Relaxed point defects in GaAlIn2O6 (P-1)

Each is one defect in a periodic cell, named by the atoms that it adds and removes. Nearby atoms may have rearranged, and its site needn't be the most stable one. Unless it was free, the lattice is the bulk crystal's, which may come from another functional.

O in place of one Ga atom (Al10Ga9In20O61, charge -1), loosely relaxed in r2SCAN:
100
Lattice="8.1819 6.2052 -0.0028 -6.2715 6.4878 5.849 4.3327 0.5744 11.6896" pbc="T T T"
O 2.627 2.675 0.475
Ga 6.845 6.549 1.224
O -0.103 1.751 1.461
In 1.961 1.209 1.827
In 2.753 4.297 1.806
O 4.829 3.685 2.476
O 5.61 6.91 2.54
O 3.152 5.811 3.174
O 2.242 2.74 3.398
O 3.828 9.022 3.378
In 5.012 5.329 4.006
In -1.596 5.352 4.024
In 5.871 8.456 4.032
O 1.263 8.278 4.248
O 7.114 4.742 4.341
O -0.218 1.747 4.389
Ga 8.336 6.129 4.599
Al 2.534 9.326 4.595
Al 1.064 2.933 4.706
O 0.392 4.62 4.683
O 1.636 5.476 4.877
O 5.191 6.95 5.334
O -1.547 6.966 5.339
O 4.414 3.845 5.399
O -2.25 3.867 5.382
O 1.818 5.917 6.276
O 8.841 6.025 6.346
O 3.058 9.139 6.283
O 1.564 2.832 6.373
O -4.376 6.056 6.374
Ga -0.953 6.798 7.05
Al -0.241 9.933 7.041
Al -1.798 3.715 7.066
Al 4.884 3.717 7.07
Ga 5.698 6.813 7.065
O 6.099 5.003 7.348
O 0.254 8.223 7.289
O 6.903 8.227 7.319
O 0.996 11.212 7.293
O -0.593 4.983 7.39
In 2.294 7.68 7.553
In 3.074 10.754 7.641
In 1.479 4.442 7.73
In 8.2 4.518 7.652
In 8.966 7.626 7.696
O 3.619 4.032 8.313
O 4.332 7.135 8.308
O 5.139 10.218 8.314
O 2.864 0.942 8.39
O -2.246 7.139 8.372
O 1.839 6.128 9.077
O 8.497 6.118 9.155
O 2.586 9.224 9.186
O 3.382 12.324 9.156
O 1.067 2.995 9.272
In 3.921 5.595 9.843
In 3.183 2.524 9.899
In -2.722 5.59 9.853
In -1.937 8.733 9.879
In 4.65 8.735 9.879
O 5.279 2.103 10.216
O -0.649 5.027 10.225
O 5.985 5.055 10.197
O 0.141 8.233 10.198
O 6.75 8.271 10.166
Ga 0.569 6.434 10.439
Ga 7.203 6.467 10.449
Al 1.342 9.534 10.443
Al 6.516 3.368 10.475
Al 7.983 9.52 10.503
O 3.238 4.161 11.234
O -2.632 7.226 11.172
O 4.001 7.214 11.165
O 10.67 7.24 11.17
O 4.75 10.365 11.214
O 1.84 9.409 12.12
O 1.091 6.318 12.183
O 7.73 6.373 12.159
O 8.479 9.399 12.171
Al 3.747 4.032 12.914
Ga -2.128 7.104 12.921
Ga 4.539 7.11 12.926
Al 5.243 10.235 12.901
O 5.723 8.533 13.081
O 4.955 5.309 13.218
O -0.901 8.503 13.18
O 6.485 11.503 13.16
In 0.404 4.825 13.49
In 1.183 7.964 13.497
In 7.763 7.975 13.578
O 3.982 10.581 14.114
O 2.514 4.353 14.175
O 3.223 7.436 14.207
O 0.703 6.434 14.992
O 1.472 9.523 15.062
In 3.612 9.017 15.746
In 4.319 12.058 15.733
O 6.407 11.631 16.076
Ga -0.559 6.791 16.321
O 3.509 10.684 17.093

O in place of one Ga atom (Al10Ga9In20O61, charge -3), loosely relaxed in r2SCAN:
100
Lattice="8.1819 6.2052 -0.0028 -6.2715 6.4878 5.849 4.3327 0.5744 11.6896" pbc="T T T"
O 2.614 2.672 0.453
Ga 6.836 6.534 1.211
O -0.106 1.741 1.443
In 1.973 1.2 1.813
In 2.754 4.296 1.79
O 4.848 3.665 2.457
O 5.58 6.912 2.494
O 3.082 5.798 3.19
O 2.276 2.718 3.353
O 3.817 9.01 3.379
In 4.93 5.325 4.036
In 5.888 8.479 4.013
In -1.614 5.34 4.071
O 1.218 8.368 4.233
O -0.194 1.753 4.307
O 7.093 4.721 4.321
O 0.343 4.562 4.498
Al 1.067 2.938 4.631
Ga 8.28 6.139 4.607
Al 2.53 9.35 4.598
O 5.535 6.883 5.239
O 1.132 5.541 5.317
O 4.407 3.763 5.379
O -2.325 3.871 5.409
O -1.619 6.979 5.36
O 1.573 2.827 6.295
O 8.84 6.073 6.339
O 3.073 9.19 6.279
O -4.415 6.068 6.361
O 3.338 6.111 6.66
Ga -0.899 6.725 7.021
Ga 5.298 6.694 7.03
Al -0.214 9.899 7.03
Al -1.793 3.682 7.087
Al 4.866 3.676 7.069
In 1.786 4.703 7.225
O 0.309 8.169 7.24
O 6.05 4.959 7.341
O 6.783 8.182 7.306
O 1.003 11.196 7.283
O -0.547 4.934 7.388
In 8.145 4.576 7.628
In 2.388 7.693 7.598
In 8.837 7.734 7.678
In 3.09 10.763 7.658
O 3.623 3.952 8.327
O -2.216 7.115 8.334
O 5.141 10.246 8.344
O 2.811 0.92 8.358
O 4.509 7.216 8.628
O 1.826 6.085 9.053
O 8.461 6.134 9.144
O 1.05 2.997 9.236
O 2.59 9.232 9.199
O 3.362 12.332 9.172
In 3.083 2.531 9.85
In -2.726 5.589 9.849
In -1.908 8.691 9.839
In 3.868 5.602 9.871
In 4.668 8.759 10.005
O 5.231 2.118 10.203
O 5.947 5.057 10.221
O 0.165 8.206 10.18
O 6.762 8.308 10.241
O -0.679 5.029 10.266
Ga 0.584 6.393 10.41
Ga 7.155 6.485 10.416
Al 1.336 9.529 10.439
Al 6.472 3.373 10.458
Al 8.025 9.536 10.476
O 3.198 4.147 11.236
O -2.625 7.216 11.154
O 10.676 7.219 11.156
O 3.916 7.222 11.264
O 4.727 10.405 11.267
O 7.711 6.366 12.132
O 1.82 9.425 12.122
O 1.077 6.312 12.175
O 8.493 9.405 12.168
Al 3.73 4.017 12.903
Ga -2.171 7.09 12.918
Al 5.224 10.226 12.949
Ga 4.536 7.09 12.981
O 5.722 8.524 13.102
O 4.953 5.278 13.192
O -0.907 8.459 13.163
O 6.468 11.491 13.184
In 0.39 4.828 13.491
In 1.183 7.96 13.487
In 7.78 7.949 13.557
O 3.93 10.572 14.113
O 2.499 4.357 14.161
O 3.208 7.429 14.244
O 0.687 6.436 14.993
O 1.439 9.532 15.053
In 4.277 12.058 15.705
In 3.558 9.012 15.769
O 6.389 11.649 16.054
Ga -0.595 6.817 16.306
O 3.486 10.691 17.104

O in place of one Ga atom (Al10Ga9In20O61, charge +2, atomic moments summing to 2.6 μB), loosely relaxed in r2SCAN:
100
Lattice="8.1819 6.2052 -0.0028 -6.2715 6.4878 5.849 4.3327 0.5744 11.6896" pbc="T T T"
O 2.628 2.613 0.445
Ga 6.805 6.526 1.244
O -0.145 1.716 1.49
In 1.948 1.148 1.801
In 2.706 4.175 1.817
O 4.775 3.779 2.483
O 5.468 6.813 2.546
O 2.253 2.704 3.355
O 3.779 8.983 3.359
O 2.998 5.828 3.724
In -1.677 5.333 4.002
In 5.875 8.447 4.03
O 0.275 4.465 4.147
In 5.197 5.276 4.104
O 1.221 8.314 4.166
O -0.243 1.638 4.344
O 7.206 4.705 4.367
Al 0.981 2.879 4.585
Ga 8.424 6.082 4.633
Al 2.575 9.409 4.584
O 2.093 6.055 4.777
O -1.499 6.951 5.311
O 5.224 6.957 5.337
O 4.445 3.811 5.386
O -2.286 3.855 5.387
O 2.63 5.934 6.004
O 1.436 2.944 6.267
O -4.374 6.021 6.337
O 2.96 9.117 6.264
O 8.916 6.026 6.378
Al -1.747 3.735 7.049
Ga -0.975 6.83 7.042
Al 4.885 3.717 7.077
Ga 5.706 6.836 7.084
Al -0.237 9.944 7.064
O -0.481 5.023 7.228
O 0.29 8.217 7.238
O 6.092 5.016 7.338
O 6.92 8.24 7.331
O 0.997 11.211 7.344
In 3.107 10.742 7.637
In 1.537 4.481 7.662
In 8.175 4.547 7.657
In 2.327 7.729 7.677
In 8.967 7.66 7.68
O 3.602 4.063 8.291
O 4.357 7.147 8.35
O 5.194 10.235 8.307
O 2.833 0.976 8.386
O -2.234 7.145 8.369
O 1.837 6.127 9.024
O 1.069 3.037 9.216
O 8.479 6.131 9.203
O 2.649 9.226 9.216
O 3.429 12.29 9.156
In 3.128 2.533 9.919
In -2.718 5.581 9.883
In 3.937 5.601 9.869
In -1.931 8.706 9.888
In 4.715 8.729 9.889
O 0.174 8.244 10.145
O 5.213 2.106 10.214
O -0.645 5.034 10.159
O 6.785 8.253 10.24
O 5.984 5.061 10.257
Ga 0.557 6.436 10.406
Al 6.452 3.356 10.466
Ga 7.203 6.453 10.516
Al 1.402 9.5 10.473
Al 7.999 9.538 10.458
O 3.258 4.172 11.247
O -2.648 7.226 11.179
O 4.109 7.207 11.219
O 10.579 7.248 11.203
O 4.804 10.317 11.257
O 1.105 6.327 12.134
O 1.873 9.41 12.146
O 8.493 9.429 12.128
O 7.558 6.367 12.335
Al 3.694 3.996 12.942
Ga -2.148 7.113 12.935
Ga 4.531 7.105 12.995
Al 5.228 10.252 12.956
O -0.914 8.503 13.179
O 6.471 11.514 13.187
In 0.386 4.86 13.445
O 4.928 5.27 13.36
O 5.725 8.546 13.363
In 1.151 7.962 13.462
In 7.826 8.038 13.528
O 2.404 4.297 14.134
O 3.181 7.447 14.214
O 3.952 10.573 14.161
O 0.66 6.437 14.971
O 1.399 9.532 15.047
In 3.423 9.057 15.718
In 4.275 12.096 15.729
O 6.366 11.648 16.072
Ga -0.597 6.813 16.299
O 3.542 10.663 17.101

O in place of one Ga atom (Al10Ga9In20O61, charge -2, atomic moments summing to 0.9 μB), loosely relaxed in r2SCAN:
100
Lattice="8.1819 6.2052 -0.0028 -6.2715 6.4878 5.849 4.3327 0.5744 11.6896" pbc="T T T"
O 2.625 2.675 0.464
Ga 6.822 6.544 1.227
O -0.112 1.742 1.454
In 1.96 1.194 1.807
In 2.753 4.295 1.807
O 4.834 3.675 2.472
O 5.586 6.901 2.543
O 3.073 5.797 3.214
O 2.262 2.699 3.363
O 3.824 9.02 3.382
In -1.647 5.356 4.003
In 5.877 8.465 4.024
In 4.925 5.342 4.07
O 1.246 8.317 4.215
O -0.223 1.718 4.334
O 0.416 4.573 4.296
O 7.087 4.725 4.333
Al 1.055 2.893 4.633
Ga 8.303 6.104 4.596
Al 2.526 9.338 4.597
O -1.62 6.971 5.328
O 5.293 6.961 5.331
O 4.433 3.784 5.392
O -2.214 3.878 5.393
O 0.838 5.396 5.368
O 1.516 2.855 6.303
O 8.835 6.05 6.339
O 3.07 9.184 6.272
O -4.388 6.048 6.366
O 2.765 5.949 6.509
Ga -0.959 6.797 7.022
Al -0.231 9.916 7.043
Al -1.768 3.728 7.084
Al 4.878 3.723 7.075
Ga 5.677 6.82 7.091
O 0.279 8.193 7.243
O 6.099 5.004 7.336
O 6.909 8.239 7.318
O 0.991 11.211 7.287
O -0.558 5.003 7.412
In 1.619 4.576 7.521
In 2.372 7.653 7.538
In 8.191 4.54 7.64
In 8.963 7.677 7.687
In 3.074 10.746 7.652
O 5.16 10.24 8.322
O 2.849 0.937 8.374
O 3.671 3.977 8.365
O -2.245 7.125 8.354
O 4.452 7.186 8.434
O 8.491 6.137 9.149
O 1.078 3.057 9.201
O 1.864 6.108 9.154
O 2.59 9.218 9.184
O 3.373 12.313 9.159
In 3.146 2.534 9.885
In -2.723 5.59 9.859
In 3.902 5.603 9.853
In -1.916 8.708 9.856
In 4.668 8.74 9.914
O 5.263 2.108 10.222
O 5.983 5.065 10.204
O 0.15 8.217 10.192
O 6.777 8.293 10.183
O -0.665 5.034 10.258
Ga 0.588 6.416 10.448
Ga 7.197 6.481 10.445
Al 1.337 9.526 10.432
Al 6.498 3.376 10.468
Al 8.023 9.537 10.472
O 3.216 4.156 11.239
O -2.639 7.225 11.169
O 3.986 7.223 11.199
O 10.657 7.238 11.165
O 4.736 10.374 11.233
O 1.836 9.416 12.114
O 1.078 6.317 12.206
O 7.727 6.371 12.157
O 8.486 9.385 12.16
Al 3.735 4.022 12.904
Ga -2.132 7.103 12.918
Ga 4.538 7.097 12.942
Al 5.232 10.227 12.916
O 5.723 8.527 13.091
O 4.954 5.289 13.179
O -0.901 8.496 13.172
O 6.471 11.497 13.166
In 0.385 4.814 13.478
In 1.171 7.973 13.493
In 7.757 7.954 13.59
O 3.96 10.578 14.113
O 2.497 4.346 14.16
O 3.211 7.439 14.21
O 0.674 6.432 14.986
O 1.457 9.531 15.055
In 4.3 12.059 15.724
In 3.59 9.01 15.757
O 6.39 11.642 16.062
Ga -0.584 6.802 16.318
O 3.5 10.683 17.098

O in place of one Al atom (Al9Ga10In20O61, charge +1, atomic moments summing to 1.7 μB), loosely relaxed in r2SCAN:
100
Lattice="8.1819 6.2052 -0.0028 -6.2715 6.4878 5.849 4.3327 0.5744 11.6896" pbc="T T T"
O 2.64 2.61 0.42
Ga 6.802 6.511 1.237
O -0.156 1.702 1.61
In 1.978 1.179 1.833
In 2.729 4.221 1.787
O 4.833 3.756 2.463
O 5.473 6.845 2.49
O 2.354 2.724 3.228
O 3.019 5.825 3.322
O 3.733 8.968 3.356
In -1.652 5.307 4.021
In 5.105 5.288 4.008
O 7.762 7.689 4.032
In 5.751 8.442 4.018
O 7.137 4.675 4.376
O 1.32 7.977 4.395
Ga 8.399 6.017 4.564
Al 2.511 9.288 4.63
O 0.541 4.839 4.698
Ga 1.916 6.247 4.711
O 0.906 3.454 4.886
O -1.425 6.911 5.326
O 5.119 6.937 5.326
O -2.243 3.837 5.376
O 4.375 3.869 5.393
O 1.463 3.161 6.13
O 8.849 6.085 6.322
O 3.042 9.138 6.294
O -4.394 6.046 6.356
O 2.346 6.059 6.449
Al -1.749 3.726 7.054
Al 4.87 3.742 7.064
Ga -0.941 6.825 7.079
Ga 5.675 6.817 7.058
Al -0.203 9.922 7.068
O 6.946 8.22 7.229
O -0.52 5.001 7.335
O 6.108 5.011 7.322
O 0.293 8.217 7.316
O 1.016 11.21 7.331
In 8.197 4.531 7.631
In 3.12 10.741 7.641
In 2.365 7.718 7.709
In 8.942 7.661 7.676
In 1.539 4.648 7.767
O 2.806 0.987 8.324
O 3.608 4.034 8.322
O 5.201 10.204 8.312
O -2.223 7.114 8.376
O 4.426 7.153 8.398
O 8.498 6.109 9.146
O 1.066 3.038 9.156
O 1.89 6.159 9.234
O 2.632 9.232 9.237
O 3.446 12.26 9.152
In 3.17 2.532 9.883
In -2.69 5.583 9.868
In 3.942 5.59 9.91
In -1.989 8.742 9.889
In 4.712 8.731 9.905
O 5.239 2.056 10.2
O -0.626 5.032 10.208
O 5.99 5.028 10.203
O 0.117 8.244 10.219
O 6.81 8.246 10.171
Al 6.478 3.325 10.448
Ga 7.199 6.432 10.451
Ga 0.55 6.458 10.498
Al 1.364 9.484 10.481
Al 8.012 9.531 10.457
O -2.639 7.223 11.178
O 4.049 7.223 11.203
O 10.667 7.239 11.168
O 4.786 10.349 11.235
O 3.283 4.11 11.28
O 8.505 9.407 12.131
O 1.088 6.324 12.227
O 7.697 6.313 12.193
O 1.883 9.392 12.154
Ga -2.122 7.116 12.912
Al 5.257 10.225 12.915
Al 3.734 4.011 12.978
Ga 4.532 7.099 12.952
O -0.913 8.525 13.177
O 5.737 8.522 13.185
O 6.472 11.513 13.182
O 4.94 5.296 13.275
In 0.372 4.822 13.48
In 1.156 7.964 13.521
In 7.791 7.953 13.487
O 2.454 4.327 14.188
O 4.004 10.533 14.16
O 3.232 7.418 14.252
O 0.669 6.407 15.009
O 1.46 9.514 15.053
In 3.548 9.015 15.731
In 4.282 12.086 15.712
O 6.346 11.554 16.061
Ga -0.616 6.744 16.317
O 3.629 10.624 17.079

O in place of one Al atom (Al9Ga10In20O61, charge -1), loosely relaxed in r2SCAN:
100
Lattice="8.1819 6.2052 -0.0028 -6.2715 6.4878 5.849 4.3327 0.5744 11.6896" pbc="T T T"
O 2.639 2.686 0.391
Ga 6.87 6.555 1.231
O -0.112 1.75 1.537
In 2.003 1.227 1.797
In 2.691 4.272 1.831
O 4.874 3.799 2.474
O 5.588 6.905 2.538
O 2.411 2.73 3.16
O 3.075 5.898 3.315
O 3.774 8.985 3.36
In -1.53 5.338 4.041
In 5.094 5.319 4.016
In 5.836 8.499 4.03
O 0.439 5.084 4.324
O 7.16 4.729 4.382
O 1.321 8.068 4.371
Ga 1.741 6.236 4.591
Al 2.549 9.308 4.631
Ga 8.454 6.025 4.699
O 7.828 7.817 4.748
O 0.945 2.406 4.891
O -1.633 7.025 5.347
O 5.182 6.967 5.314
O -2.306 3.877 5.393
O 4.412 3.861 5.383
O 1.322 2.744 6.284
O 2.324 6.049 6.341
O 3.044 9.151 6.307
O 8.984 5.947 6.434
O -4.422 6.068 6.376
Al -1.767 3.722 7.049
Ga -0.971 6.826 7.03
Al 4.882 3.731 7.051
Ga 5.654 6.824 7.062
Al -0.207 9.946 7.062
O -0.539 5.004 7.291
O 6.101 5.018 7.317
O 0.27 8.225 7.276
O 1.025 11.23 7.308
O 6.87 8.22 7.365
In 1.523 4.55 7.54
In 2.325 7.685 7.65
In 8.188 4.488 7.678
In 3.101 10.76 7.661
In 8.894 7.584 7.761
O 3.585 4.021 8.264
O 5.176 10.231 8.315
O 2.841 0.941 8.382
O -2.209 7.078 8.376
O 4.373 7.147 8.375
O 1.833 6.106 9.131
O 1.064 3.038 9.161
O 8.488 6.073 9.215
O 2.605 9.233 9.21
O 3.405 12.318 9.185
In 3.152 2.534 9.863
In -2.708 5.592 9.869
In 3.872 5.6 9.87
In 4.699 8.734 9.876
In -2.008 8.753 9.856
O 5.239 2.07 10.187
O -0.655 5.017 10.205
O 5.946 5.054 10.165
O 0.115 8.248 10.178
O 6.796 8.248 10.206
Al 6.458 3.357 10.439
Ga 0.533 6.446 10.431
Ga 7.171 6.43 10.49
Al 1.341 9.506 10.456
Al 8.019 9.531 10.451
O 3.232 4.126 11.235
O -2.588 7.219 11.179
O 3.998 7.245 11.167
O 10.662 7.251 11.178
O 4.77 10.345 11.231
O 1.832 9.397 12.132
O 8.515 9.412 12.128
O 1.059 6.321 12.176
O 7.719 6.329 12.213
Al 3.745 4.023 12.926
Ga -2.13 7.104 12.926
Ga 4.511 7.126 12.923
Al 5.253 10.221 12.916
O 4.938 5.327 13.113
O -0.914 8.515 13.183
O 5.751 8.52 13.153
O 6.48 11.497 13.182
In 0.403 4.828 13.484
In 1.158 7.949 13.499
In 7.827 7.973 13.505
O 2.476 4.326 14.158
O 3.194 7.505 14.176
O 4.019 10.517 14.182
O 0.71 6.409 14.998
O 1.433 9.528 15.046
In 3.548 9.008 15.746
In 4.32 12.08 15.734
O 6.393 11.578 16.069
Ga -0.56 6.766 16.313
O 3.624 10.645 17.079

O in place of one Al atom (Al9Ga10In20O61, charge -3), loosely relaxed in r2SCAN:
100
Lattice="8.1819 6.2052 -0.0028 -6.2715 6.4878 5.849 4.3327 0.5744 11.6896" pbc="T T T"
O 2.61 2.678 0.412
Ga 6.846 6.554 1.212
O -0.127 1.747 1.419
In 1.956 1.238 1.852
In 2.658 4.246 1.885
O 4.828 3.819 2.427
O 5.506 6.907 2.445
O 2.352 2.709 3.256
O 3.046 5.888 3.33
O 3.758 8.982 3.366
In 5.167 5.384 3.939
In -1.556 5.31 4.014
In 5.881 8.462 4.028
In 4.225 2.318 4.07
O 0.426 5.084 4.238
O 7.214 4.773 4.328
O 7.767 7.802 4.301
O 1.303 8.052 4.376
Ga 1.727 6.208 4.631
Ga 8.398 6.191 4.625
Al 2.545 9.28 4.65
O 4.648 3.965 5.291
O -1.648 7.008 5.311
O 5.014 6.996 5.316
O -2.378 3.892 5.369
O 3.074 2.394 6.313
O 2.993 9.136 6.338
O 2.246 6.039 6.396
O 8.98 5.997 6.377
O -4.447 6.078 6.392
O 1.684 2.83 6.464
Al -1.784 3.697 6.995
Al 4.726 3.697 7.01
Ga -0.995 6.811 6.997
Ga 5.596 6.799 7.026
Al -0.245 9.942 7.045
O -0.547 4.971 7.217
O 0.233 8.223 7.224
O 6.031 5.007 7.327
O 6.878 8.198 7.274
O 0.998 11.223 7.294
In 8.122 4.532 7.633
In 1.498 4.573 7.712
In 8.916 7.618 7.709
In 2.266 7.683 7.704
In 3.082 10.762 7.667
O -2.22 7.084 8.335
O 5.174 10.187 8.27
O 2.835 0.875 8.447
O 3.589 4.092 8.369
O 4.35 7.152 8.382
O 1.063 2.965 9.233
O 8.447 6.077 9.179
O 1.727 6.159 9.204
O 2.631 9.258 9.217
O 3.467 12.3 9.196
In -2.684 5.547 9.789
In 3.146 2.516 9.876
In 3.804 5.621 9.908
In 4.688 8.725 9.87
O -0.647 4.903 10.069
O 0.148 8.354 10.064
O 5.224 2.058 10.209
O 5.901 5.039 10.191
O 6.766 8.211 10.191
Al 1.35 9.569 10.447
Al 6.437 3.352 10.45
Ga 7.143 6.394 10.479
Ga 0.24 6.529 10.487
Al 7.999 9.474 10.468
O -1.849 6.997 11.049
O 3.17 4.126 11.243
O 10.609 7.231 11.174
O 3.987 7.259 11.187
O 4.785 10.349 11.212
O 1.836 9.419 12.122
O 0.972 6.342 12.164
O 7.634 6.319 12.223
O 8.434 9.42 12.155
Al 3.701 4.02 12.921
Ga 4.499 7.118 12.939
Ga -2.204 7.214 12.872
Al 5.227 10.247 12.909
O 4.91 5.312 13.101
O -0.9 8.549 13.231
O 5.708 8.536 13.163
O 6.409 11.541 13.21
In 0.333 4.852 13.495
In 1.127 7.971 13.487
In 7.773 7.968 13.524
O 2.42 4.348 14.118
O 3.154 7.5 14.158
O 3.967 10.51 14.156
O 0.686 6.42 15.007
O 1.415 9.545 15.05
In 3.527 9.002 15.717
In 4.302 12.059 15.718
O 6.383 11.552 16.102
Ga -0.58 6.752 16.324
O 3.589 10.638 17.058

O in place of one Al atom (Al9Ga10In20O61, charge +2, atomic moments summing to 0.8 μB), loosely relaxed in r2SCAN:
100
Lattice="8.1819 6.2052 -0.0028 -6.2715 6.4878 5.849 4.3327 0.5744 11.6896" pbc="T T T"
O 2.622 2.607 0.444
Ga 6.801 6.511 1.242
O -0.148 1.703 1.614
In 2.733 4.256 1.745
In 1.961 1.133 1.786
O 4.797 3.723 2.47
O 5.473 6.841 2.495
O 2.376 2.707 3.233
O 3.013 5.817 3.314
O 3.734 8.973 3.36
In -1.701 5.32 4.016
In 5.101 5.288 4.008
In 5.752 8.438 4.019
O 7.768 7.697 4.077
O 7.134 4.661 4.379
O 1.319 7.995 4.396
O 0.572 4.838 4.635
Ga 8.391 6.01 4.576
Al 2.512 9.301 4.629
Ga 1.957 6.296 4.715
O 0.935 3.508 4.833
O -1.427 6.91 5.33
O 5.104 6.931 5.328
O -2.221 3.833 5.373
O 4.358 3.862 5.388
O 1.48 3.222 6.016
O -4.39 6.009 6.327
O 8.848 6.084 6.334
O 3.04 9.13 6.292
O 2.321 6.049 6.455
Al -1.753 3.728 7.058
Al 4.865 3.743 7.064
Ga -0.94 6.828 7.079
Ga 5.676 6.813 7.055
Al -0.213 9.913 7.071
O 6.955 8.222 7.226
O -0.511 5 7.323
O 6.106 5.006 7.324
O 0.291 8.214 7.339
O 0.999 11.204 7.341
In 8.198 4.523 7.64
In 3.112 10.731 7.641
In 8.922 7.625 7.727
In 2.372 7.715 7.714
In 1.534 4.655 7.799
O 2.797 0.992 8.331
O 3.596 4.03 8.316
O 5.202 10.219 8.314
O -2.242 7.146 8.371
O 4.434 7.151 8.398
O 1.052 3.037 9.149
O 3.431 12.271 9.141
O 8.488 6.09 9.164
O 1.907 6.162 9.245
O 2.648 9.235 9.235
In 3.168 2.533 9.888
In -2.707 5.59 9.872
In 3.952 5.589 9.916
In -1.891 8.713 9.913
In 4.716 8.731 9.906
O 5.238 2.059 10.21
O -0.628 5.043 10.197
O 5.995 5.024 10.225
O 0.164 8.229 10.232
O 6.81 8.247 10.159
Al 6.479 3.322 10.454
Ga 0.577 6.437 10.514
Ga 7.189 6.439 10.455
Al 1.397 9.482 10.49
Al 8 9.538 10.457
O -2.651 7.236 11.175
O 4.06 7.222 11.205
O 10.673 7.239 11.17
O 4.78 10.355 11.234
O 3.279 4.11 11.279
O 8.508 9.414 12.123
O 1.105 6.32 12.239
O 7.736 6.335 12.182
O 1.902 9.39 12.162
Ga -2.136 7.113 12.916
Al 5.25 10.226 12.918
Al 3.732 4.011 12.976
Ga 4.528 7.1 12.957
O -0.921 8.523 13.165
O 5.736 8.522 13.188
O 6.468 11.516 13.177
O 4.955 5.29 13.273
In 0.367 4.819 13.477
In 1.151 7.97 13.519
In 7.793 7.97 13.485
O 2.456 4.326 14.191
O 4.001 10.533 14.168
O 3.228 7.411 14.254
O 0.645 6.412 14.997
O 1.456 9.507 15.062
In 3.544 9.011 15.725
In 4.269 12.078 15.73
O 6.327 11.555 16.055
Ga -0.642 6.742 16.299
O 3.603 10.612 17.089

O in place of one Al atom (Al9Ga10In20O61, charge -2, atomic moments summing to 0.9 μB), loosely relaxed in r2SCAN:
100
Lattice="8.1819 6.2052 -0.0028 -6.2715 6.4878 5.849 4.3327 0.5744 11.6896" pbc="T T T"
O 2.619 2.665 0.435
Ga 6.826 6.553 1.2
O -0.136 1.741 1.353
In 1.915 1.24 1.885
In 2.648 4.24 1.896
O 4.842 3.784 2.443
O 5.505 6.872 2.452
O 2.346 2.714 3.275
O 3.057 5.877 3.339
O 3.784 8.971 3.374
In -1.548 5.312 4.02
In 5.136 5.339 3.969
In 5.889 8.44 4.031
O 0.441 5.097 4.2
O 7.779 7.768 4.196
O 7.168 4.727 4.366
O 1.326 8.063 4.386
Ga 1.738 6.215 4.626
Ga 8.369 6.163 4.614
Al 2.562 9.301 4.637
O 4.508 3.895 5.33
O -1.638 7.016 5.311
O 5.026 6.968 5.321
O -2.354 3.883 5.366
O 2.686 2.577 6.228
O 3.035 9.167 6.321
O 1.408 2.984 6.37
O 2.252 6.043 6.396
O 8.923 6.031 6.379
O -4.42 6.083 6.406
Al -1.794 3.721 7.003
Al 4.794 3.74 7.045
Ga -1.003 6.834 6.999
Ga 5.62 6.809 7.026
Al -0.234 9.94 7.039
O -0.567 5.001 7.252
O 6.065 5.011 7.312
O 0.253 8.222 7.255
O 6.875 8.216 7.266
O 0.997 11.227 7.287
In 8.162 4.518 7.629
In 8.867 7.611 7.735
In 2.319 7.708 7.654
In 3.08 10.775 7.673
In 1.479 4.646 7.751
O 3.585 4.084 8.341
O -2.227 7.092 8.347
O 5.179 10.191 8.294
O 2.817 0.93 8.35
O 4.374 7.148 8.377
O 1.056 2.991 9.198
O 8.472 6.074 9.189
O 1.815 6.178 9.212
O 2.611 9.234 9.213
O 3.443 12.267 9.202
In -2.694 5.553 9.814
In -2.011 8.753 9.845
In 3.165 2.527 9.868
In 3.886 5.61 9.905
In 4.693 8.727 9.873
O -0.619 4.972 10.136
O 5.244 2.064 10.189
O 5.947 5.036 10.182
O 6.791 8.221 10.18
O 0.122 8.283 10.156
Al 6.469 3.344 10.468
Ga 7.175 6.405 10.497
Ga 0.451 6.478 10.461
Al 1.347 9.526 10.455
Al 8.009 9.498 10.468
O -2.227 7.079 11.119
O 10.62 7.233 11.137
O 3.152 4.145 11.221
O 4 7.256 11.183
O 4.8 10.333 11.226
O 1.844 9.4 12.13
O 8.463 9.402 12.146
O 0.962 6.349 12.206
O 7.666 6.302 12.233
Al 3.702 4.016 12.899
Ga -2.121 7.089 12.925
Ga 4.499 7.104 12.944
Al 5.25 10.209 12.915
O 4.919 5.3 13.061
O -0.957 8.544 13.213
O 5.727 8.507 13.174
O 6.464 11.475 13.234
In 0.391 4.816 13.508
In 1.118 7.98 13.513
In 7.793 7.953 13.528
O 2.446 4.339 14.123
O 3.993 10.523 14.15
O 3.163 7.502 14.16
O 0.696 6.42 15.014
O 1.429 9.548 15.047
In 3.552 8.996 15.712
In 4.312 12.065 15.704
O 6.391 11.575 16.086
Ga -0.561 6.764 16.345
O 3.608 10.631 17.05
